Relaxed structures from a DFT study of these cases:
- H2 adsorbed on amorphous Si3N4 with 4.3 NH2 and 4.3 NH per nm², carrying the product of N-H* + Ru(EtCp)2 → N-Ru(EtCp)* + EtCpH
- the reaction Ru(EtCp)* + H2 → RuH(EtCp)* + H* (with that H on an atom that held the fragment) on amorphous Si3N4 with 4.3 NH2 and 4.3 NH per nm², carrying the product of N-H* + Ru(EtCp)2 → N-Ru(EtCp)* + EtCpH
- the reaction Ru(EtCp)* + H2 → RuH* + EtCpH on amorphous Si3N4 with 4.3 NH2 and 4.3 NH per nm², carrying the product of N-H* + Ru(EtCp)2 → N-Ru(EtCp)* + EtCpH

They can include metastable forms and reference structures, such as a clean host or a free molecule. Learned potentials proposed many of the starting structures, and made any amorphous part.

A slab (C7H36N46RuSi31), relaxed in r2SCAN+rVV10 with the first 39 atoms held:
121
Lattice="10.7284 0 0 0.5929 10.8538 0 0 0 27.5" pbc="T T F"
H 2.188 4.547 6
H 5.754 2.33 6.18
H 10.494 4.26 6.169
H 3.997 7.335 6.398
H 6.981 8.052 6.418
H 3.483 2.948 6.589
H 6.258 10.457 6.727
H 5.228 4.858 6.786
Si 1.007 4.578 6.898
H 1.956 8.568 7.009
H 10.335 1.802 7.178
N 3.734 6.919 7.282
Si 5.192 1.868 7.478
N 3.711 2.662 7.536
N 8.811 6.255 7.483
H 2.967 10.382 7.474
N 5.474 0.144 7.553
H 8.732 0.884 7.606
H 11.187 8.916 7.608
N 0.959 6.191 7.706
Si 7.428 7.49 7.714
N 8.138 0.096 7.828
Si 4.791 5.75 7.882
Si 2.231 7.385 7.867
N 10.335 8.554 8.019
N 1.193 3.546 8.276
Si 10.277 6.88 8.401
N 3.258 10.443 8.433
Si 10.619 2.415 8.501
N 6.178 6.616 8.522
Si 6.696 0.455 8.708
N 6.376 2.136 8.84
Si 2.89 3.427 8.774
Si 9.291 9.658 8.783
Si 8.696 4.95 8.914
N 7.897 8.588 8.904
N 9.094 3.269 8.985
N 3.942 4.813 9.137
N 2.371 7.853 9.543
Si 2.264 0.794 9.614
N 0.542 1.141 9.567
Si 3.483 9.261 9.631
Si 7.496 3.029 9.838
N 9.8 5.963 9.784
N 7.274 4.74 9.892
N 3.102 2.248 9.975
N 4.978 8.628 10.002
Si 6.638 8.918 10.038
Si 6.423 6.199 10.216
N 7.102 10.531 10.346
N 9.645 10.519 10.316
Si 3.918 5.094 10.826
N 3.423 10.56 10.813
Si 10.523 0.268 10.898
Si 1.965 7.064 11.105
N 7.031 7.592 11.1
N 5.012 6.282 11.25
N 2.3 5.344 11.295
Si 10.043 5.739 11.444
N 7.79 2.458 11.46
Si 8.425 10.337 11.512
Si 3.667 2.44 11.597
N 4.645 3.786 11.586
Si 4.704 7.944 11.616
N 0.962 9.688 11.622
N 11.108 7.057 11.747
N 10.523 4.102 11.795
N 3.036 7.993 12.143
N 4.745 1.266 12.241
N 10.473 1.355 12.278
Si 9.436 2.781 12.269
Si 4.379 10.705 12.267
Si 1.451 4.245 12.41
Si 10.637 8.571 12.423
N 8.959 8.862 12.375
Si 6.455 1.774 12.545
N 2.217 2.671 12.508
H 5.085 4.014 12.47
N 8.729 6.024 12.503
Si 7.921 7.507 12.539
N 5.258 9.276 12.595
Si 2.142 9.359 12.844
N 7.39 0.389 12.901
Si 1.289 1.396 13.178
H 8.58 5.327 13.223
N 2.938 10.829 13.329
H 5.777 9.123 13.453
H 7.864 10.674 13.727
N 6.203 2.856 13.842
N 9.043 3.242 13.9
N 0.863 8.791 13.88
N 1.45 4.821 14.018
N 7.034 7.629 14.032
H 1.545 5.83 14.085
H 6.909 3.495 14.169
H 6.372 6.887 14.229
H 5.368 2.807 14.401
H 9.796 3.736 14.376
H 8.622 2.555 14.512
H 0.975 8.074 14.583
N 0.913 1.856 14.848
H 7.624 7.752 14.845
H 10.647 1.802 15.04
H 1.364 1.193 15.471
H 3.841 1.501 15.595
Ru 1.589 3.828 15.739
H 5.284 1.06 16.519
H 5.014 3.539 16.517
C 4.29 1.506 16.592
H 3.519 5.721 16.642
C 2.784 5.01 16.996
C 4.365 2.924 17.15
H 0.904 6.222 17.144
H 3.685 0.859 17.231
C 3.039 3.607 17.268
C 1.409 5.273 17.251
C 0.803 4.035 17.699
C 1.821 3.039 17.76
H 1.675 2.008 18.049
H 10.499 3.905 17.991
H 4.844 2.901 18.137

A slab (C7H38N46RuSi31), relaxed in r2SCAN+rVV10 with the first 39 atoms held:
123
Lattice="10.7284 0 0 0.5929 10.8538 0 0 0 27.5" pbc="T T F"
H 2.188 4.547 6
H 5.754 2.33 6.18
H 10.494 4.26 6.169
H 3.997 7.335 6.398
H 6.981 8.052 6.418
H 3.483 2.948 6.589
H 6.258 10.457 6.727
H 5.228 4.858 6.786
Si 1.007 4.578 6.898
H 1.956 8.568 7.009
H 10.335 1.802 7.178
N 3.734 6.919 7.282
Si 5.192 1.868 7.478
N 3.711 2.662 7.536
N 8.811 6.255 7.483
H 2.967 10.382 7.474
N 5.474 0.144 7.553
H 8.732 0.884 7.606
H 11.187 8.916 7.608
N 0.959 6.191 7.706
Si 7.428 7.49 7.714
N 8.138 0.096 7.828
Si 4.791 5.75 7.882
Si 2.231 7.385 7.867
N 10.335 8.554 8.019
N 1.193 3.546 8.276
Si 10.277 6.88 8.401
N 3.258 10.443 8.433
Si 10.619 2.415 8.501
N 6.178 6.616 8.522
Si 6.696 0.455 8.708
N 6.376 2.136 8.84
Si 2.89 3.427 8.774
Si 9.291 9.658 8.783
Si 8.696 4.95 8.914
N 7.897 8.588 8.904
N 9.094 3.269 8.985
N 3.942 4.813 9.137
N 2.371 7.853 9.543
Si 2.264 0.794 9.614
N 0.543 1.143 9.569
Si 3.482 9.26 9.631
Si 7.496 3.029 9.84
N 9.8 5.963 9.785
N 7.274 4.741 9.893
N 3.102 2.249 9.976
N 4.977 8.627 10
Si 6.636 8.92 10.036
Si 6.423 6.199 10.217
N 7.103 10.531 10.344
N 9.646 10.522 10.313
Si 3.919 5.094 10.825
N 3.421 10.559 10.813
Si 10.523 0.27 10.899
Si 1.967 7.063 11.104
N 7.024 7.596 11.104
N 2.3 5.343 11.291
N 5.012 6.28 11.251
Si 10.042 5.741 11.445
N 7.786 2.459 11.462
Si 8.427 10.336 11.509
Si 3.667 2.439 11.598
N 4.645 3.786 11.589
Si 4.707 7.943 11.617
N 0.964 9.69 11.62
N 11.11 7.056 11.746
N 10.522 4.104 11.798
N 3.037 7.993 12.142
N 4.745 1.263 12.237
N 10.471 1.357 12.279
Si 9.432 2.784 12.273
Si 4.378 10.704 12.265
Si 1.452 4.245 12.406
Si 10.64 8.571 12.419
N 8.965 8.861 12.364
Si 6.453 1.768 12.548
N 2.218 2.671 12.511
H 5.082 4.023 12.472
N 8.729 6.028 12.505
Si 7.923 7.512 12.539
N 5.25 9.275 12.6
Si 2.142 9.359 12.843
N 7.388 0.383 12.897
Si 1.286 1.399 13.181
H 8.576 5.327 13.22
N 2.936 10.831 13.329
H 5.813 9.139 13.433
H 7.878 10.676 13.731
N 6.203 2.819 13.871
N 9.029 3.251 13.897
N 0.862 8.791 13.878
N 1.467 4.83 14.011
N 7.042 7.657 14.029
H 6.858 3.53 14.148
H 1.554 5.84 14.069
H 6.335 6.958 14.226
H 5.325 2.828 14.363
H 9.78 3.734 14.386
H 8.573 2.585 14.506
H 0.97 8.075 14.583
N 0.896 1.863 14.847
H 7.631 7.752 14.847
H 4.281 5.182 14.876
H 10.631 1.775 15.032
H 4.034 0.541 15.403
H 1.367 1.226 15.481
H 5.889 5.362 15.625
Ru 1.498 3.855 15.746
C 4.812 5.408 15.806
H 4.559 0.729 15.899
H 4.564 6.434 16.089
H 4.782 3.416 16.642
H 2.199 6.434 16.818
C 4.426 4.419 16.901
C 1.997 5.407 17.089
C 2.958 4.337 17.169
C 0.717 4.849 17.416
H 10.506 5.383 17.427
C 2.273 3.157 17.636
H 2.74 2.198 17.809
C 0.894 3.467 17.783
H 4.939 4.69 17.833
H 10.843 2.792 18.104

A slab (C7H38N46RuSi31), relaxed in r2SCAN+rVV10 with the first 39 atoms held:
123
Lattice="10.7284 0 0 0.5929 10.8538 0 0 0 27.5" pbc="T T F"
H 2.188 4.547 6
H 5.754 2.33 6.18
H 10.494 4.26 6.169
H 3.997 7.335 6.398
H 6.981 8.052 6.418
H 3.483 2.948 6.589
H 6.258 10.457 6.727
H 5.228 4.858 6.786
Si 1.007 4.578 6.898
H 1.956 8.568 7.009
H 10.335 1.802 7.178
N 3.734 6.919 7.282
Si 5.192 1.868 7.478
N 3.711 2.662 7.536
N 8.811 6.255 7.483
H 2.967 10.382 7.474
N 5.474 0.144 7.553
H 8.732 0.884 7.606
H 11.187 8.916 7.608
N 0.959 6.191 7.706
Si 7.428 7.49 7.714
N 8.138 0.096 7.828
Si 4.791 5.75 7.882
Si 2.231 7.385 7.867
N 10.335 8.554 8.019
N 1.193 3.546 8.276
Si 10.277 6.88 8.401
N 3.258 10.443 8.433
Si 10.619 2.415 8.501
N 6.178 6.616 8.522
Si 6.696 0.455 8.708
N 6.376 2.136 8.84
Si 2.89 3.427 8.774
Si 9.291 9.658 8.783
Si 8.696 4.95 8.914
N 7.897 8.588 8.904
N 9.094 3.269 8.985
N 3.942 4.813 9.137
N 2.371 7.853 9.543
Si 2.266 0.794 9.615
N 0.543 1.141 9.569
Si 3.484 9.259 9.632
Si 7.498 3.029 9.837
N 9.791 5.975 9.78
N 7.275 4.74 9.895
N 3.105 2.247 9.975
N 4.98 8.629 10.002
Si 6.64 8.917 10.039
Si 6.422 6.197 10.215
N 7.106 10.529 10.347
N 9.65 10.517 10.317
Si 3.917 5.089 10.831
N 3.425 10.56 10.815
Si 10.528 0.268 10.902
Si 1.972 7.052 11.11
N 7.031 7.589 11.102
N 5.012 6.279 11.249
N 2.301 5.333 11.309
Si 10.044 5.735 11.43
N 7.795 2.454 11.457
Si 8.431 10.33 11.511
Si 3.674 2.438 11.595
N 4.655 3.781 11.583
Si 4.708 7.941 11.615
N 0.963 9.689 11.631
N 10.516 4.094 11.733
N 0.385 7.047 11.749
N 3.041 7.992 12.139
N 4.752 1.265 12.248
N 10.484 1.356 12.284
Si 9.445 2.783 12.254
Si 4.383 10.703 12.269
Si 1.426 4.225 12.42
Si 10.644 8.562 12.423
N 8.966 8.855 12.375
Si 6.466 1.768 12.54
N 2.228 2.669 12.512
H 5.106 4.002 12.466
N 8.747 6.024 12.513
Si 7.926 7.501 12.538
N 5.261 9.274 12.596
Si 2.148 9.352 12.844
N 7.397 0.382 12.901
Si 1.299 1.397 13.193
H 8.564 5.304 13.201
N 2.943 10.824 13.333
H 5.782 9.122 13.453
H 7.875 10.667 13.727
N 6.238 2.878 13.824
N 9.09 3.264 13.893
N 0.876 8.763 13.884
N 1.265 4.653 14.042
N 7.029 7.615 14.027
H 6.991 3.463 14.151
H 0.805 5.537 14.224
H 6.349 6.882 14.197
H 9.905 3.729 14.301
H 8.713 2.565 14.52
H 5.478 2.761 14.474
H 1.035 7.99 14.516
H 3.269 3.456 14.734
H 7.618 7.696 14.847
N 0.942 1.806 14.89
H 10.675 1.916 15.046
H 3.488 6.447 14.951
H 3.317 2.822 15.333
H 1.248 1.03 15.469
Ru 1.888 3.674 15.793
H 4.618 7.564 15.75
C 3.714 6.967 15.886
H 2.901 7.671 16.08
H 0.976 6.287 16.504
H 4.763 5.357 16.868
C 1.33 5.375 16.964
C 3.876 5.977 17.035
C 2.699 5.072 17.225
H 10.153 4.229 17.286
C 0.503 4.262 17.32
C 1.386 3.236 17.838
C 2.716 3.74 17.785
H 4.061 6.524 17.969
H 3.603 3.21 18.101
H 1.086 2.276 18.231

A slab (C7H36N46RuSi31), relaxed in r2SCAN+rVV10 with the first 39 atoms held:
121
Lattice="10.7284 0 0 0.5929 10.8538 0 0 0 27.5" pbc="T T F"
H 2.188 4.547 6
H 5.754 2.33 6.18
H 10.494 4.26 6.169
H 3.997 7.335 6.398
H 6.981 8.052 6.418
H 3.483 2.948 6.589
H 6.258 10.457 6.727
H 5.228 4.858 6.786
Si 1.007 4.578 6.898
H 1.956 8.568 7.009
H 10.335 1.802 7.178
N 3.734 6.919 7.282
Si 5.192 1.868 7.478
N 3.711 2.662 7.536
N 8.811 6.255 7.483
H 2.967 10.382 7.474
N 5.474 0.144 7.553
H 8.732 0.884 7.606
H 11.187 8.916 7.608
N 0.959 6.191 7.706
Si 7.428 7.49 7.714
N 8.138 0.096 7.828
Si 4.791 5.75 7.882
Si 2.231 7.385 7.867
N 10.335 8.554 8.019
N 1.193 3.546 8.276
Si 10.277 6.88 8.401
N 3.258 10.443 8.433
Si 10.619 2.415 8.501
N 6.178 6.616 8.522
Si 6.696 0.455 8.708
N 6.376 2.136 8.84
Si 2.89 3.427 8.774
Si 9.291 9.658 8.783
Si 8.696 4.95 8.914
N 7.897 8.588 8.904
N 9.094 3.269 8.985
N 3.942 4.813 9.137
N 2.371 7.853 9.543
Si 2.265 0.794 9.615
N 0.543 1.143 9.569
Si 3.482 9.261 9.631
Si 7.496 3.029 9.84
N 9.8 5.963 9.785
N 7.274 4.741 9.893
N 3.103 2.249 9.976
N 4.977 8.627 9.999
Si 6.636 8.92 10.036
Si 6.423 6.2 10.216
N 7.103 10.531 10.344
N 9.647 10.522 10.313
Si 3.918 5.094 10.825
N 3.422 10.559 10.814
Si 10.523 0.27 10.899
Si 1.967 7.063 11.104
N 7.024 7.596 11.104
N 2.3 5.343 11.291
N 5.012 6.28 11.251
Si 10.042 5.741 11.445
N 7.785 2.459 11.462
Si 8.427 10.336 11.508
Si 3.667 2.438 11.598
N 4.646 3.786 11.589
Si 4.707 7.944 11.616
N 0.964 9.689 11.62
N 11.11 7.056 11.746
N 10.521 4.104 11.799
N 3.036 7.993 12.142
N 4.744 1.262 12.238
N 10.471 1.357 12.279
Si 9.431 2.783 12.273
Si 4.376 10.704 12.268
Si 1.451 4.244 12.406
Si 10.64 8.571 12.419
N 8.965 8.861 12.363
Si 6.452 1.767 12.548
N 2.218 2.671 12.51
H 5.081 4.028 12.471
N 8.729 6.028 12.505
Si 7.922 7.512 12.539
N 5.251 9.275 12.599
Si 2.142 9.359 12.844
N 7.389 0.383 12.896
Si 1.287 1.398 13.181
H 8.576 5.327 13.221
N 2.935 10.831 13.329
H 5.812 9.138 13.432
H 7.883 10.677 13.731
N 6.202 2.808 13.88
N 9.026 3.251 13.897
N 0.862 8.79 13.878
N 1.468 4.829 14.011
N 7.043 7.659 14.03
H 6.85 3.53 14.149
H 1.554 5.839 14.07
H 6.338 6.96 14.229
H 5.309 2.843 14.343
H 9.777 3.733 14.388
H 8.568 2.586 14.505
H 0.97 8.074 14.583
N 0.894 1.864 14.846
H 7.632 7.759 14.846
H 4.275 5.179 14.873
H 10.629 1.776 15.03
H 1.365 1.225 15.479
H 5.881 5.372 15.622
Ru 1.496 3.855 15.747
C 4.804 5.414 15.802
H 4.551 6.441 16.077
H 4.784 3.429 16.652
H 2.186 6.437 16.819
C 4.421 4.431 16.904
C 1.988 5.409 17.09
C 2.954 4.343 17.17
C 0.71 4.845 17.416
H 10.496 5.375 17.426
C 2.274 3.161 17.637
H 2.745 2.204 17.813
C 0.893 3.464 17.783
H 4.931 4.713 17.834
H 10.844 2.785 18.103

A slab (C7H38N46RuSi31), relaxed in r2SCAN+rVV10 with the first 39 atoms held:
123
Lattice="10.7284 0 0 0.5929 10.8538 0 0 0 27.5" pbc="T T F"
H 2.188 4.547 6
H 5.754 2.33 6.18
H 10.494 4.26 6.169
H 3.997 7.335 6.398
H 6.981 8.052 6.418
H 3.483 2.948 6.589
H 6.258 10.457 6.727
H 5.228 4.858 6.786
Si 1.007 4.578 6.898
H 1.956 8.568 7.009
H 10.335 1.802 7.178
N 3.734 6.919 7.282
Si 5.192 1.868 7.478
N 3.711 2.662 7.536
N 8.811 6.255 7.483
H 2.967 10.382 7.474
N 5.474 0.144 7.553
H 8.732 0.884 7.606
H 11.187 8.916 7.608
N 0.959 6.191 7.706
Si 7.428 7.49 7.714
N 8.138 0.096 7.828
Si 4.791 5.75 7.882
Si 2.231 7.385 7.867
N 10.335 8.554 8.019
N 1.193 3.546 8.276
Si 10.277 6.88 8.401
N 3.258 10.443 8.433
Si 10.619 2.415 8.501
N 6.178 6.616 8.522
Si 6.696 0.455 8.708
N 6.376 2.136 8.84
Si 2.89 3.427 8.774
Si 9.291 9.658 8.783
Si 8.696 4.95 8.914
N 7.897 8.588 8.904
N 9.094 3.269 8.985
N 3.942 4.813 9.137
N 2.371 7.853 9.543
Si 2.258 0.795 9.61
N 0.538 1.146 9.572
Si 3.471 9.262 9.64
Si 7.493 3.032 9.845
N 9.794 5.971 9.786
N 7.276 4.749 9.9
N 3.102 2.249 9.972
N 4.974 8.643 9.991
Si 6.623 8.932 10.008
Si 6.405 6.202 10.218
N 7.103 10.533 10.342
N 9.649 10.518 10.304
Si 3.916 5.08 10.825
N 3.393 10.565 10.816
Si 10.521 0.266 10.901
Si 2.002 7.069 11.115
N 6.932 7.643 11.15
N 4.995 6.273 11.228
N 2.307 5.341 11.302
Si 10.059 5.747 11.445
N 7.774 2.461 11.469
Si 8.433 10.295 11.49
Si 3.654 2.429 11.597
N 4.645 3.772 11.602
Si 4.785 7.948 11.63
N 0.956 9.683 11.626
N 0.411 7.048 11.746
N 10.523 4.103 11.784
N 3.079 8.02 12.142
N 4.723 1.242 12.228
N 10.445 1.352 12.284
Si 9.427 2.793 12.267
N 8.965 8.82 12.315
Si 4.327 10.699 12.282
Si 1.449 4.244 12.413
Si 10.64 8.55 12.412
Si 6.431 1.741 12.531
N 2.201 2.659 12.501
H 5.02 4.046 12.502
N 8.757 6.044 12.516
Si 7.896 7.491 12.562
N 5.221 9.284 12.698
H 6.184 9.575 12.843
N 7.272 0.28 12.862
Si 2.131 9.347 12.855
H 8.484 5.27 13.11
Si 1.265 1.396 13.187
N 2.902 10.829 13.338
H 8.18 10.852 13.776
N 6.237 2.738 13.91
N 9.039 3.292 13.88
N 0.848 8.772 13.879
H 6.778 3.577 14.048
N 1.46 4.804 14.023
N 6.975 7.405 14.002
H 1.554 5.812 14.1
H 6.227 8.039 14.233
H 5.328 2.775 14.346
H 9.771 3.817 14.351
H 8.503 2.72 14.517
H 0.955 8.059 14.585
H 7.438 7.055 14.827
N 0.894 1.868 14.85
H 3.641 7.567 14.938
H 10.622 1.937 15.011
H 1.251 1.162 15.487
H 3.772 1.189 15.46
H 3.61 7.855 15.625
Ru 1.755 3.775 15.717
H 5.028 0.464 16.471
C 4.129 1.084 16.487
H 5.191 2.958 16.541
H 4.03 5.31 16.479
C 3.197 4.756 16.888
H 3.365 0.54 17.048
C 4.412 2.446 17.113
H 1.577 6.298 17.065
C 3.218 3.343 17.211
C 1.905 5.275 17.186
C 1.936 3.011 17.746
C 1.108 4.173 17.682
H 10.807 4.233 18.005
H 1.622 2.033 18.082
H 4.827 2.304 18.12

A slab (C7H38N46RuSi31), relaxed in r2SCAN+rVV10 with the first 39 atoms held:
123
Lattice="10.7284 0 0 0.5929 10.8538 0 0 0 27.5" pbc="T T F"
H 2.188 4.547 6
H 5.754 2.33 6.18
H 10.494 4.26 6.169
H 3.997 7.335 6.398
H 6.981 8.052 6.418
H 3.483 2.948 6.589
H 6.258 10.457 6.727
H 5.228 4.858 6.786
Si 1.007 4.578 6.898
H 1.956 8.568 7.009
H 10.335 1.802 7.178
N 3.734 6.919 7.282
Si 5.192 1.868 7.478
N 3.711 2.662 7.536
N 8.811 6.255 7.483
H 2.967 10.382 7.474
N 5.474 0.144 7.553
H 8.732 0.884 7.606
H 11.187 8.916 7.608
N 0.959 6.191 7.706
Si 7.428 7.49 7.714
N 8.138 0.096 7.828
Si 4.791 5.75 7.882
Si 2.231 7.385 7.867
N 10.335 8.554 8.019
N 1.193 3.546 8.276
Si 10.277 6.88 8.401
N 3.258 10.443 8.433
Si 10.619 2.415 8.501
N 6.178 6.616 8.522
Si 6.696 0.455 8.708
N 6.376 2.136 8.84
Si 2.89 3.427 8.774
Si 9.291 9.658 8.783
Si 8.696 4.95 8.914
N 7.897 8.588 8.904
N 9.094 3.269 8.985
N 3.942 4.813 9.137
N 2.371 7.853 9.543
Si 2.266 0.794 9.614
N 0.544 1.142 9.567
Si 3.483 9.261 9.631
Si 7.496 3.029 9.841
N 9.799 5.965 9.784
N 7.274 4.741 9.893
N 3.106 2.248 9.974
N 4.978 8.628 9.998
Si 6.637 8.92 10.037
Si 6.423 6.199 10.216
N 7.103 10.531 10.345
N 9.646 10.52 10.314
Si 3.916 5.094 10.826
N 3.424 10.56 10.813
Si 10.523 0.268 10.897
Si 1.966 7.062 11.105
N 7.025 7.595 11.103
N 2.299 5.342 11.299
N 5.012 6.28 11.25
Si 10.043 5.74 11.443
N 7.789 2.462 11.465
Si 8.427 10.337 11.511
Si 3.67 2.438 11.596
N 4.647 3.786 11.589
Si 4.708 7.944 11.612
N 0.964 9.687 11.619
N 11.11 7.055 11.75
N 10.522 4.104 11.791
N 3.038 7.992 12.139
N 4.747 1.264 12.238
N 10.474 1.354 12.277
Si 9.438 2.781 12.27
Si 4.381 10.704 12.267
Si 1.447 4.245 12.418
Si 10.639 8.57 12.422
N 8.962 8.861 12.369
N 2.216 2.667 12.501
H 5.071 4.031 12.475
N 8.73 6.028 12.504
Si 7.921 7.51 12.539
Si 6.455 1.771 12.552
N 5.258 9.275 12.594
Si 2.143 9.356 12.841
N 7.392 0.387 12.899
Si 1.295 1.387 13.176
H 8.563 5.32 13.208
N 2.94 10.823 13.329
H 5.792 9.129 13.444
H 7.886 10.682 13.733
N 6.203 2.81 13.887
N 9.06 3.26 13.899
N 0.865 8.791 13.878
N 1.459 4.766 14.041
N 7.04 7.642 14.032
H 6.858 3.524 14.162
H 1.516 5.772 14.158
H 6.339 6.937 14.225
H 5.298 2.864 14.33
H 9.795 3.803 14.347
H 8.615 2.615 14.538
H 0.975 8.081 14.588
H 3.719 7.256 14.722
N 0.96 1.857 14.845
H 7.632 7.737 14.848
H 10.709 2.074 14.997
H 4.012 7.521 15.355
H 1.203 1.095 15.469
Ru 2.183 3.622 15.549
H 4.735 4.88 15.858
H 4.575 2.226 16.413
C 3.942 4.393 16.409
C 3.858 2.981 16.706
C 2.803 5.033 16.981
H 2.576 6.088 16.952
H 2.478 0.638 17.262
H 0.128 1.647 17.543
C 2.678 2.74 17.471
C 2.002 4.002 17.6
C 2.241 1.412 18.003
H 1.064 4.162 18.111
C 0.764 1.348 18.378
H 0.481 0.338 18.678
H 2.842 1.16 18.885
H 0.543 2.015 19.212

A slab (C7H36N46RuSi31), relaxed in r2SCAN+rVV10 with the first 39 atoms held:
121
Lattice="10.7284 0 0 0.5929 10.8538 0 0 0 27.5" pbc="T T F"
H 2.188 4.547 6
H 5.754 2.33 6.18
H 10.494 4.26 6.169
H 3.997 7.335 6.398
H 6.981 8.052 6.418
H 3.483 2.948 6.589
H 6.258 10.457 6.727
H 5.228 4.858 6.786
Si 1.007 4.578 6.898
H 1.956 8.568 7.009
H 10.335 1.802 7.178
N 3.734 6.919 7.282
Si 5.192 1.868 7.478
N 3.711 2.662 7.536
N 8.811 6.255 7.483
H 2.967 10.382 7.474
N 5.474 0.144 7.553
H 8.732 0.884 7.606
H 11.187 8.916 7.608
N 0.959 6.191 7.706
Si 7.428 7.49 7.714
N 8.138 0.096 7.828
Si 4.791 5.75 7.882
Si 2.231 7.385 7.867
N 10.335 8.554 8.019
N 1.193 3.546 8.276
Si 10.277 6.88 8.401
N 3.258 10.443 8.433
Si 10.619 2.415 8.501
N 6.178 6.616 8.522
Si 6.696 0.455 8.708
N 6.376 2.136 8.84
Si 2.89 3.427 8.774
Si 9.291 9.658 8.783
Si 8.696 4.95 8.914
N 7.897 8.588 8.904
N 9.094 3.269 8.985
N 3.942 4.813 9.137
N 2.371 7.853 9.543
Si 2.263 0.794 9.614
N 0.541 1.142 9.569
Si 3.483 9.26 9.63
Si 7.496 3.028 9.839
N 9.802 5.96 9.786
N 7.274 4.74 9.892
N 3.098 2.249 9.977
N 4.978 8.629 10.002
Si 6.638 8.918 10.039
Si 6.424 6.199 10.216
N 7.102 10.53 10.345
N 9.645 10.521 10.316
Si 3.92 5.096 10.825
N 3.42 10.559 10.812
Si 10.523 0.269 10.9
Si 1.965 7.065 11.104
N 7.033 7.592 11.1
N 2.3 5.346 11.289
N 5.013 6.283 11.25
Si 10.043 5.738 11.448
N 7.787 2.455 11.458
Si 8.424 10.338 11.511
Si 3.671 2.442 11.595
N 4.649 3.787 11.582
Si 4.702 7.944 11.617
N 0.961 9.688 11.621
N 11.107 7.058 11.748
N 10.526 4.105 11.816
N 3.034 7.994 12.144
N 4.745 1.263 12.233
N 10.477 1.357 12.281
Si 9.432 2.782 12.278
Si 4.377 10.705 12.264
Si 1.463 4.251 12.415
Si 10.636 8.572 12.422
N 8.959 8.863 12.375
Si 6.451 1.773 12.546
N 2.229 2.679 12.52
H 5.09 4.017 12.466
N 8.727 6.023 12.506
Si 7.921 7.508 12.54
N 5.256 9.277 12.594
Si 2.14 9.362 12.843
N 7.39 0.39 12.901
Si 1.29 1.407 13.177
H 8.582 5.33 13.23
N 2.936 10.833 13.326
H 5.773 9.122 13.453
H 7.858 10.672 13.724
N 6.182 2.84 13.853
N 8.994 3.208 13.902
N 0.86 8.794 13.881
N 1.488 4.858 14.012
H 1.528 5.873 14.044
N 7.039 7.636 14.034
H 6.888 3.469 14.198
H 6.391 6.887 14.252
H 5.324 2.812 14.378
H 9.74 3.667 14.432
H 8.592 2.473 14.471
H 0.973 8.076 14.583
N 0.917 1.893 14.842
H 7.627 7.795 14.842
H 10.728 1.568 15.131
H 1.583 1.411 15.442
Ru 1.057 3.981 15.74
H 9.526 5.447 16.641
H 1.229 6.661 16.791
C 10.447 4.995 16.983
C 1.001 5.637 17.049
H 0.683 0.703 17.399
C 10.578 3.656 17.498
C 1.923 4.65 17.533
H 9.775 2.939 17.587
H 2.987 4.794 17.668
C 1.215 3.436 17.847
H 2.786 2.015 18.003
C 0.939 0.977 18.424
C 1.819 2.22 18.477
H 1.445 0.125 18.879
H 10.733 1.135 18.965
H 2.047 2.445 19.527

A slab (H28N46RuSi31), relaxed in r2SCAN+rVV10 with the first 39 atoms held:
106
Lattice="10.7284 0 0 0.5929 10.8538 0 0 0 27.5" pbc="T T F"
H 2.188 4.547 6
H 5.754 2.33 6.18
H 10.494 4.26 6.169
H 3.997 7.335 6.398
H 6.981 8.052 6.418
H 3.483 2.948 6.589
H 6.258 10.457 6.727
H 5.228 4.858 6.786
Si 1.007 4.578 6.898
H 1.956 8.568 7.009
H 10.335 1.802 7.178
N 3.734 6.919 7.282
Si 5.192 1.868 7.478
N 3.711 2.662 7.536
N 8.811 6.255 7.483
H 2.967 10.382 7.474
N 5.474 0.144 7.553
H 8.732 0.884 7.606
H 11.187 8.916 7.608
N 0.959 6.191 7.706
Si 7.428 7.49 7.714
N 8.138 0.096 7.828
Si 4.791 5.75 7.882
Si 2.231 7.385 7.867
N 10.335 8.554 8.019
N 1.193 3.546 8.276
Si 10.277 6.88 8.401
N 3.258 10.443 8.433
Si 10.619 2.415 8.501
N 6.178 6.616 8.522
Si 6.696 0.455 8.708
N 6.376 2.136 8.84
Si 2.89 3.427 8.774
Si 9.291 9.658 8.783
Si 8.696 4.95 8.914
N 7.897 8.588 8.904
N 9.094 3.269 8.985
N 3.942 4.813 9.137
N 2.371 7.853 9.543
Si 2.264 0.794 9.614
N 0.542 1.142 9.566
Si 3.483 9.26 9.63
Si 7.495 3.03 9.84
N 9.801 5.962 9.786
N 7.275 4.742 9.895
N 3.097 2.251 9.979
N 4.98 8.628 9.998
Si 6.638 8.919 10.039
Si 6.423 6.2 10.216
N 7.103 10.531 10.345
N 9.644 10.523 10.316
Si 3.917 5.096 10.824
N 3.423 10.559 10.81
Si 10.523 0.27 10.898
Si 1.965 7.064 11.106
N 7.032 7.592 11.102
N 5.012 6.283 11.247
N 2.294 5.342 11.28
Si 10.036 5.748 11.447
N 7.785 2.463 11.464
Si 8.424 10.34 11.512
Si 3.661 2.441 11.603
N 4.635 3.79 11.596
Si 4.704 7.944 11.613
N 0.961 9.691 11.621
N 10.514 4.115 11.82
N 11.108 7.057 11.756
N 3.037 7.996 12.136
N 4.743 1.266 12.233
N 10.476 1.36 12.276
Si 9.429 2.778 12.27
Si 4.382 10.704 12.261
Si 1.45 4.253 12.401
Si 10.639 8.575 12.429
N 8.961 8.865 12.376
N 2.206 2.677 12.517
H 5.063 4.022 12.485
N 8.735 6.036 12.521
Si 7.916 7.516 12.547
Si 6.446 1.776 12.553
N 5.261 9.277 12.588
Si 2.146 9.359 12.838
N 7.387 0.393 12.901
Si 1.287 1.388 13.193
H 8.538 5.311 13.2
N 2.945 10.829 13.32
H 5.768 9.122 13.453
H 7.857 10.676 13.725
N 6.177 2.835 13.865
N 9.008 3.215 13.902
N 0.871 8.794 13.882
N 1.465 4.841 14.024
N 7.028 7.642 14.035
H 6.854 3.501 14.197
H 0.769 5.564 14.236
H 6.353 6.915 14.239
H 5.317 2.803 14.391
H 9.782 3.63 14.412
H 8.547 2.524 14.481
H 1.012 8.064 14.567
N 0.788 1.635 14.904
H 7.609 7.777 14.852
H 10.513 1.498 15.015
H 2.967 2.97 15.434
Ru 1.489 3.511 15.413
H 1.252 0.921 15.466
